Relaxed crystal structures

KGaSe2 (C2/c), relaxed in r2SCAN+rVV10:
{"group": "C2/c", "cell": {"a": 10.879, "b": 10.879, "c": 15.359, "beta": 100.18}, "sites": [["K", "8f", 0.4646, 0.1868, 0.1088], ["K", "8f", 0.2162, 0.0624, 0.6137], ["Ga", "8f", 0.3982, 0.189, 0.8377], ["Ga", "8f", 0.1456, 0.0635, 0.3375], ["Se", "4e", 0, 0.9277, 0.25], ["Se", "4e", 0, 0.4467, 0.25], ["Se", "8f", 0.2043, 0.4375, 0.0668], ["Se", "8f", 0.2595, 0.1874, 0.25], ["Se", "8f", 0.4536, 0.3129, 0.5646]]}

InGa2S3 (C2/c), relaxed in r2SCAN+rVV10:
{"group": "C2/c", "cell": {"a": 11.026, "b": 6.364, "c": 15.831, "beta": 90.03}, "sites": [["Ga", "8f", -0.0001, 0.3324, 0.1716], ["In", "8f", 0.3328, 0.3335, 0.1735], ["Ga", "8f", 0.6669, 0.3336, 0.1623], ["S", "8f", 0.3359, 0.6851, 0.0993], ["S", "8f", 0.5077, 0.1531, 0.1003], ["S", "8f", 0.1559, 0.1613, 0.099]]}

In2Ga4SeS5 (Cc), relaxed in r2SCAN+rVV10:
{"group": "Cc", "cell": {"a": 11.097, "b": 6.418, "c": 15.971, "beta": 90.09}, "sites": [["Ga", "4a", 0.9998, 0.326, 0.173], ["In", "4a", 0.3304, 0.3364, 0.1747], ["Ga", "4a", 0.6703, 0.3375, 0.1635], ["S", "4a", 0.3361, 0.6845, 0.1011], ["Se", "4a", 0.507, 0.1533, 0.0941], ["S", "4a", 0.1561, 0.1616, 0.1009], ["Ga", "4a", 0.0001, 0.3303, 0.3283], ["In", "4a", 0.668, 0.3339, 0.3263], ["Ga", "4a", 0.3324, 0.3342, 0.3372], ["S", "4a", 0.6644, 0.6846, 0.3996], ["S", "4a", 0.4923, 0.153, 0.3969], ["S", "4a", 0.8441, 0.1603, 0.4001]]}

InGaS2 (Cmc21), relaxed in r2SCAN+rVV10:
{"group": "Cmc2_1", "cell": {"a": 11.15, "b": 6.435, "c": 16.007}, "sites": [["In", "4a", 0, 0.3331, 0.1684], ["Ga", "8b", 0.3333, 0.3332, 0.1553], ["S", "4a", 0, 0.681, 0.0921], ["S", "8b", 0.1739, 0.1593, 0.0917], ["Ga", "4a", 0, 0.3333, 0.3327], ["In", "8b", 0.3334, 0.333, 0.3189], ["S", "4a", 0, 0.6538, 0.3969], ["S", "8b", 0.1603, 0.1729, 0.3965]]}
